Relaxed crystal structures

Sc2ZrNbN4 (P4/mmm), relaxed in r2SCAN:
{"group": "P4/mmm", "cell": {"a": 4.493, "c": 4.47}, "sites": [["Zr", "1a", 0, 0, 0], ["Nb", "1c", 0.5, 0.5, 0], ["Sc", "2e", 0, 0.5, 0.5], ["N", "2f", 0, 0.5, 0], ["N", "1b", 0, 0, 0.5], ["N", "1d", 0.5, 0.5, 0.5]]}

Sc2ZrTiN4 (I4/mmm), relaxed in r2SCAN:
{"group": "I4/mmm", "cell": {"a": 4.461, "c": 8.877}, "sites": [["Zr", "2a", 0, 0, 0], ["Ti", "2b", 0, 0, 0.5], ["Sc", "4d", 0, 0.5, 0.25], ["N", "4c", 0, 0.5, 0], ["N", "4e", 0, 0, 0.2545]]}

Sc2ZrTi2N5 (C2/m), relaxed in r2SCAN:
{"group": "C2/m", "cell": {"a": 10.346, "b": 3.111, "c": 7.637, "beta": 119.42}, "sites": [["Zr", "2a", 0, 0, 0], ["Ti", "4i", 0.8019, 0, 0.1975], ["Sc", "4i", 0.6007, 0, 0.4034], ["N", "2c", 0, 0, 0.5], ["N", "4i", 0.795, 0, 0.7028], ["N", "4i", 0.6075, 0, 0.9004]]}
